Relaxed surfaces of YAs (P63/mmc)

Miller indices refer to the conventional cell with roughly a = 4.1 Å, c = 20.6 Å. A slab's termination, or an adsorbate's site, needn't be the most stable one. Unless it was free, the lattice is the bulk crystal's, which may come from another functional.

A (10-10) slab (18 As and 18 Y atoms), relaxed in r2SCAN:
36
Lattice="4.1063 0 0 0 20.5579 0 0 0 29.5247" pbc="T T F"
As 0 5.139 8.04
Y 2.053 3.415 9.011
Y 2.053 6.864 9.011
As 0 1.647 10.056
As 0 8.632 10.056
Y 2.053 0.078 11.283
Y 2.053 10.201 11.283
As 2.053 5.139 11.419
As 0 11.958 12.326
As 0 18.879 12.326
Y 0 3.355 12.425
Y 0 6.924 12.425
As 2.053 1.692 13.61
As 2.053 8.587 13.61
Y 2.053 13.501 13.59
Y 2.053 17.336 13.59
As 0 15.418 14.472
Y 0 0 14.762
Y 0 10.279 14.762
As 0 5.139 15.053
Y 2.053 3.222 15.935
Y 2.053 7.057 15.935
As 2.053 11.971 15.914
As 2.053 18.866 15.914
Y 0 13.634 17.099
Y 0 17.203 17.099
As 0 1.679 17.199
As 0 8.6 17.199
As 2.053 15.418 18.106
Y 2.053 10.357 18.241
Y 2.053 20.48 18.241
As 0 11.926 19.468
As 0 18.911 19.468
Y 2.053 13.694 20.514
Y 2.053 17.143 20.514
As 0 15.418 21.484

A (10-11) slab (18 As and 18 Y atoms), relaxed in r2SCAN with the first 21 atoms held:
36
Lattice="4.1063 0 0 2.0532 20.8632 0 0 0 29.5977" pbc="T T F"
Y 4.106 2.505 12.019
Y 2.053 9.522 12.03
Y 4.106 16.539 12.041
Y 4.106 6.007 12.625
As 2.053 0.654 12.902
As 2.053 14.587 12.906
As 4.106 10.984 13.486
Y 2.053 19.651 13.782
As 2.053 7.454 14.078
As 4.106 3.852 14.658
As 4.106 17.785 14.662
Y 2.053 12.432 14.939
Y 2.053 1.899 15.523
Y 4.106 8.916 15.534
Y 2.053 15.933 15.545
Y 2.053 5.4 16.129
As 4.106 0.048 16.406
As 4.106 13.98 16.41
As 2.053 10.378 16.99
Y 4.106 19.045 17.286
As 4.106 6.848 17.583
As 4.106 4.994 8.013
Y 2.053 3.117 8.668
Y 2.053 6.547 9.256
As 4.106 1.19 9.401
Y 4.106 20.281 10.363
As 4.106 8.13 10.579
As 2.053 18.363 11.105
As 2.053 4.43 11.308
Y 4.106 11.866 18.337
As 2.053 17.238 18.286
Y 2.053 8.343 18.879
Y 4.106 15.35 18.911
As 2.053 13.422 19.914
As 4.106 9.712 20.545
Y 2.053 11.254 21.49

A (20-21) slab (36 As and 36 Y atoms), relaxed in r2SCAN with the first 45 atoms held:
72
Lattice="4.1063 0 0 2.0532 41.2693 0 0 0 30.7949" pbc="T T F"
As 4.106 28.835 12.081
Y 4.106 2.942 12.221
Y 4.106 6.482 12.527
Y 2.053 20.175 12.522
Y 4.106 37.408 12.822
As 4.106 11.515 12.962
As 2.053 25.295 12.964
As 2.053 1.172 13.258
Y 2.053 30.416 13.407
As 4.106 18.39 13.557
As 2.053 8.047 13.852
As 2.053 35.536 13.85
Y 4.106 23.423 13.992
Y 2.053 13.08 14.288
Y 4.106 26.963 14.298
Y 2.053 40.656 14.293
Y 2.053 16.62 14.594
As 4.106 4.507 14.736
As 4.106 31.996 14.734
As 2.053 21.653 15.029
Y 4.106 9.628 15.179
As 4.106 38.872 15.328
As 4.106 14.748 15.622
As 2.053 28.529 15.624
Y 2.053 2.635 15.764
Y 2.053 6.175 16.07
Y 4.106 19.869 16.064
Y 2.053 33.562 16.059
Y 2.053 37.102 16.365
As 2.053 11.208 16.505
As 4.106 24.989 16.507
As 4.106 0.865 16.8
Y 4.106 30.109 16.95
As 2.053 18.084 17.1
As 4.106 7.741 17.395
As 4.106 35.23 17.393
Y 2.053 23.117 17.535
Y 4.106 12.774 17.83
Y 2.053 26.657 17.841
Y 4.106 40.35 17.836
Y 4.106 16.314 18.137
As 2.053 31.69 18.277
As 4.106 21.347 18.572
Y 2.053 9.321 18.722
As 2.053 38.565 18.871
As 4.106 5.095 8.019
Y 2.053 3.273 8.831
Y 2.053 6.738 9.126
As 4.106 1.418 9.722
As 4.106 25.545 9.687
As 4.106 8.426 10.327
Y 2.053 23.735 10.526
Y 2.053 27.206 10.819
Y 4.106 40.995 10.832
As 2.053 4.804 11.351
As 4.106 21.867 11.46
Y 2.053 9.868 11.711
As 2.053 39.148 11.73
As 2.053 14.453 19.016
As 4.106 28.122 19.275
Y 2.053 19.508 19.519
Y 4.106 33.28 19.494
Y 4.106 36.79 19.755
As 4.106 10.813 20.059
Y 2.053 29.797 20.342
As 4.106 17.847 20.644
As 2.053 34.965 20.931
Y 2.053 12.518 21.238
Y 2.053 15.979 21.534
As 4.106 31.321 21.872
As 4.106 14.164 22.349
Y 2.053 32.935 22.683

A (10-12) slab (24 As and 24 Y atoms), relaxed in r2SCAN:
48
Lattice="4.1063 0 0 0 21.7534 0 0 0 32.0621" pbc="T T F"
Y 2.053 5.895 8.119
As 0 7.267 9.248
As 2.053 3.549 9.378
Y 0 1.501 10.063
As 2.053 21.344 10.411
Y 2.053 8.395 11.118
Y 0 19.387 11.127
Y 0 4.847 11.176
As 2.053 17.425 11.494
Y 0 15.452 12.235
As 0 9.668 12.522
As 0 2.47 12.743
As 2.053 6.096 12.726
As 2.053 13.537 12.699
Y 2.053 0.406 13.3
As 0 20.226 13.822
Y 2.053 11.044 14.095
Y 2.053 18.233 14.349
Y 0 7.379 14.373
Y 2.053 3.76 14.522
As 0 16.306 14.947
Y 2.053 14.327 15.43
As 2.053 8.625 15.967
As 0 12.242 15.964
As 2.053 1.373 16.098
As 0 4.99 16.095
Y 0 21.041 16.632
As 2.053 19.061 17.115
Y 0 9.854 17.54
Y 2.053 6.236 17.689
Y 0 17.135 17.713
Y 0 2.571 17.967
As 2.053 15.142 18.24
Y 0 13.209 18.762
As 0 7.518 19.336
As 2.053 11.144 19.319
As 0 0.078 19.363
As 2.053 3.947 19.54
Y 2.053 19.916 19.827
As 0 17.943 20.568
Y 0 5.22 20.944
Y 2.053 8.768 20.886
Y 2.053 15.981 20.935
As 0 14.024 21.652
Y 2.053 12.114 21.999
As 0 10.066 22.684
As 2.053 6.348 22.814
Y 0 7.719 23.943
